Relaxed structures: In0.3125Ga0.6875P/Zn0.75Cd0.25Se on Ge(110)

Each layer is strained to the substrate's lattice, and an alloy is one quasirandom cell.

Bulk Zn0.75Cd0.25Se, strained in its (110) plane (4 Cd, 16 Se and 12 Zn atoms), relaxed in r2SCAN+rVV10:
32
Lattice="7.9903 0 0 0 11.3 0 0 0 8.299" pbc="T T T"
Se 1.984 4.237 1.043
Se 5.994 9.922 1.039
Zn 4.024 0.048 1.061
Zn 7.962 0.055 1.055
Se 6.006 4.206 1.06
Zn 4.014 5.627 1.06
Zn 7.973 5.63 1.057
Se 1.998 10.025 1.137
Se 4.003 1.492 2.993
Se 3.993 7.138 2.991
Se 7.988 7.114 2.981
Zn 1.98 8.519 3.032
Se 7.974 1.39 3.101
Zn 1.967 2.817 3.054
Zn 6.018 2.823 3.076
Zn 6.006 8.527 3.062
Se 1.902 9.872 5.053
Zn 7.962 0.036 5.162
Cd 4.028 0.073 5.178
Se 1.996 4.007 5.191
Se 5.99 3.992 5.201
Cd 4.002 5.668 5.155
Cd 7.979 5.664 5.152
Se 6.089 9.766 5.193
Se 7.989 1.353 7.27
Zn 1.966 2.811 7.33
Zn 6.02 2.801 7.337
Zn 6.014 8.524 7.321
Cd 1.995 8.553 7.295
Se 3.992 1.46 7.392
Se 4.101 7.036 7.374
Se 7.898 7.015 7.377

A superlattice of the two layers (8 Cd, 22 Ga, 10 In, 32 P, 32 Se and 24 Zn atoms), relaxed in r2SCAN:
128
Lattice="7.9903 0 0 0 11.3 0 0 0 32.2511" pbc="T T T"
P 5.993 4.196 1.019
P 1.995 4.261 0.982
P 5.992 9.777 1.018
P 1.994 9.946 1.001
In 4.035 0.032 1.145
In 7.945 0.046 1.051
Ga 4.025 5.52 1.095
Ga 7.958 5.526 1.155
Ga 5.972 8.42 2.949
P 7.985 1.667 2.974
Ga 5.977 2.944 3.036
Ga 2.013 2.954 2.965
P 4.092 6.981 2.952
P 7.89 7.019 2.993
In 2.014 8.43 2.984
P 4.002 1.583 3.124
P 1.996 4.425 4.825
In 7.962 0.013 4.905
Ga 4.021 5.694 4.934
Ga 7.96 5.696 4.947
P 5.901 9.807 4.899
Ga 4.038 0.026 4.951
P 5.99 4.332 4.969
P 2.102 9.928 5.03
P 4.111 1.48 6.81
P 7.88 1.564 6.88
In 2.018 2.921 6.856
Ga 5.978 2.93 6.877
P 0.003 7.093 6.875
P 3.992 7.067 6.885
Ga 5.976 8.429 6.861
Ga 2.016 8.45 6.879
P 5.976 4.294 8.83
Ga 4.022 5.681 8.833
Ga 7.955 5.686 8.829
P 5.99 9.737 8.847
P 1.993 9.852 8.763
In 4.028 0.033 8.87
In 7.95 0.041 8.872
P 2.006 4.396 8.921
P 0.003 1.657 10.83
Ga 2.009 2.972 10.823
Ga 5.981 2.953 10.82
P 4.099 6.992 10.796
P 7.882 7.015 10.796
In 2.009 8.424 10.825
Ga 5.975 8.418 10.798
P 3.995 1.576 10.893
P 1.998 4.416 12.703
Ga 7.958 5.692 12.746
P 5.902 9.866 12.692
Ga 4.035 0.069 12.754
In 7.959 0.066 12.808
P 5.995 4.304 12.791
Ga 4.029 5.686 12.762
P 2.098 9.981 12.824
Ga 5.986 2.822 14.642
P 0.004 7.138 14.626
Ga 2.023 8.436 14.597
Ga 5.972 8.416 14.572
P 4.107 1.406 14.69
In 2.019 2.828 14.666
P 3.995 7.091 14.674
P 7.891 1.494 14.874
Zn 4.022 0.011 16.535
Zn 7.972 5.767 16.519
Zn 4.009 5.765 16.596
Se 5.992 9.827 16.646
Se 1.996 9.881 16.621
Zn 7.96 0.019 16.657
Se 5.99 4.274 16.675
Se 1.991 4.346 16.834
Se 3.995 1.415 18.536
Zn 6.015 2.764 18.639
Se 3.997 7.131 18.639
Se 7.98 7.082 18.592
Zn 1.973 8.488 18.632
Se 7.976 1.316 18.743
Zn 1.967 2.757 18.728
Zn 6.011 8.491 18.712
Se 1.905 9.849 20.644
Cd 7.97 5.609 20.747
Zn 7.96 0 20.817
Cd 4.032 0.054 20.767
Se 5.985 3.927 20.778
Se 1.998 3.964 20.84
Cd 4.008 5.618 20.766
Se 6.087 9.739 20.833
Se 7.988 1.322 22.904
Zn 6.017 2.764 22.937
Cd 1.998 8.507 22.878
Zn 6.015 8.47 22.947
Se 3.995 1.415 23
Zn 1.971 2.765 22.964
Se 4.101 6.986 22.987
Se 7.901 6.963 22.979
Zn 7.962 0.002 24.964
Se 1.985 4.188 24.973
Se 6.005 4.16 24.967
Zn 4.013 5.58 24.972
Zn 7.973 5.583 24.966
Se 5.994 9.871 24.962
Se 1.998 9.973 25.028
Zn 4.024 11.297 24.966
Se 4.004 1.426 26.913
Se 3.995 7.101 26.898
Se 7.989 7.069 26.896
Zn 1.98 8.473 26.927
Se 7.972 1.33 27.008
Zn 1.969 2.755 26.981
Zn 6.016 2.767 26.982
Zn 6.009 8.481 26.989
Se 1.903 9.786 28.971
Se 1.997 3.977 29.091
Se 5.986 3.965 29.091
Cd 4 5.627 29.053
Cd 7.978 5.621 29.07
Cd 4.033 11.291 29.097
Zn 7.96 11.252 29.05
Se 6.092 9.671 29.156
Se 7.984 1.416 31.052
Se 3.998 1.515 31.235
Cd 1.987 8.504 31.246
Zn 1.964 2.909 31.311
Zn 6.024 2.9 31.313
Se 4.098 6.943 31.322
Zn 6.016 8.478 31.348
Se 7.896 6.906 31.359
